Relaxed surfaces of BaSnHgTe4 (Ama2)

Miller indices refer to the conventional cell with roughly a = 12.2 Å, b = 12.1 Å, c = 7.3 Å. A slab's termination, or an adsorbate's site, needn't be the most stable one. Unless it was free, the lattice is the bulk crystal's, which may come from another functional.

A (110) slab (6 Ba, 6 Hg, 6 Sn and 24 Te atoms), relaxed in r2SCAN+rVV10:
42
Lattice="7.2618 0 0 0 17.1318 0 0 0 27.5962" pbc="T T F"
Te 1.629 6.254 7.696
Te 4.81 2.868 7.897
Te 5.247 11.258 8.022
Te 1.954 14.334 7.988
Sn 3.122 4.664 9.219
Hg 7.06 13.069 9.212
Ba 6.98 8.432 9.539
Sn 3.497 12.692 9.604
Ba 3.393 0.052 9.666
Hg 6.39 3.428 10.127
Te 1.706 2.915 10.94
Te 4.987 5.849 10.969
Te 1.569 11.274 11.008
Te 5.196 14.372 11.044
Te 5.03 1.619 12.27
Te 1.429 7.013 12.326
Te 5.496 10.119 12.294
Te 1.451 15.704 12.25
Hg 3.036 9.218 13.104
Sn 6.943 0.24 13.617
Ba 3.361 4.326 13.798
Ba 7.128 12.892 13.798
Sn 6.943 8.412 13.979
Hg 3.036 16.566 14.493
Te 1.429 1.639 15.27
Te 5.03 7.033 15.327
Te 1.451 10.08 15.346
Te 5.496 15.665 15.302
Te 4.987 2.803 16.627
Te 5.196 11.412 16.552
Te 1.569 14.509 16.589
Te 1.706 5.737 16.656
Hg 6.39 5.224 17.469
Ba 3.393 8.6 17.93
Sn 3.497 13.092 17.993
Ba 6.98 0.221 18.057
Sn 3.122 3.988 18.377
Hg 7.06 12.715 18.384
Te 1.954 11.45 19.609
Te 5.247 14.526 19.575
Te 4.81 5.784 19.699
Te 1.629 2.398 19.9

A (111) slab (4 Ba, 4 Hg, 4 Sn and 16 Te atoms), relaxed in r2SCAN+rVV10 with the first 9 atoms held:
28
Lattice="7.0532 0 0 3.3149 13.6382 0 0 0 26.9809" pbc="T T F"
Te 3.866 0.653 11.465
Te 1.805 7.419 11.568
Hg 3.622 9.066 13.094
Te 3.866 4.5 13.439
Te 8.858 11.267 13.542
Ba 7.388 5.18 14.024
Hg 3.547 1.714 14.133
Te 0.545 1.662 14.235
Te 5.743 8.269 14.647
Te 7.153 7.652 7.842
Te 3.963 4.492 8.601
Ba 3.675 8.03 8.648
Te 9.096 11.201 8.804
Hg 6.682 5.29 9.147
Sn 7.573 9.4 10.103
Te 5.116 10.274 10.795
Te 7.47 3.346 10.88
Sn 3.229 3.341 10.983
Ba 3.575 13.396 11.307
Sn 9.866 13.09 15.515
Te 1.925 7.578 16.148
Te 4.215 0.542 16.522
Ba 7.19 10.677 16.801
Sn 4.513 7.163 16.894
Te 5.439 4.547 17.057
Te 3.797 11.462 17.435
Hg 7.326 6.412 18.035
Te 5.574 8.384 19.138

A (311) slab (8 Ba, 8 Hg, 8 Sn and 32 Te atoms), relaxed in r2SCAN+rVV10 with the first 23 atoms held:
56
Lattice="7.0532 0 0 2.8915 22.2727 0 0 0 28.284" pbc="T T F"
Hg 3.124 3.674 11.928
Ba 6.541 20.481 11.861
Te 7.175 3.578 11.99
Te 8.634 14.326 12.243
Te 1.381 9.899 12.54
Te 3.019 21.132 12.477
Te 3.442 6.436 12.712
Te 4.696 17.476 12.774
Te 4.711 12.745 13.27
Te 3.667 1.416 13.394
Sn 6.465 1.376 13.421
Ba 6.964 6.735 13.557
Sn 7.362 12.236 13.6
Hg 3.199 10.569 14.684
Ba 3.226 15.261 15.253
Hg 2.7 20.726 15.32
Te 6.752 20.63 15.382
Te 5.319 9.105 15.634
Te 5.12 4.679 15.932
Te 6.757 15.912 15.869
Te 7.181 1.215 16.103
Te 8.434 12.255 16.166
Te 1.396 7.524 16.661
Te 3.541 8.749 8.471
Ba 6.724 3.288 8.716
Te 4.841 19.529 8.807
Te 3.296 4.113 9.057
Hg 9.674 21.017 9.055
Te 4.664 15.068 9.204
Te 4.849 0.533 9.26
Hg 6.318 9.267 9.336
Te 6.733 11.871 9.347
Te 8.027 18.013 9.794
Te 6.966 6.647 9.95
Sn 2.709 6.699 10.012
Ba 3.218 11.941 10.118
Sn 3.61 17.416 10.194
Hg 6.583 15.849 11.13
Te 3.178 18.429 16.68
Sn 5.987 18.423 16.833
Ba 3.673 1.583 16.936
Sn 4.061 7.02 17.013
Hg 7.005 5.386 18.061
Hg 6.169 15.173 18.511
Ba 6.819 9.97 18.629
Te 3.282 15.477 18.861
Sn 2.313 12.978 19.13
Te 1.982 3.905 19.237
Te 5.095 21.645 19.328
Te 3.316 10.52 19.442
Sn 0.631 1.568 19.488
Te 5.063 6.955 19.572
Te 6.327 18.095 19.566
Ba 9.412 19.712 19.718
Te 5.177 0.782 20.027
Te 6.884 13.17 20.25
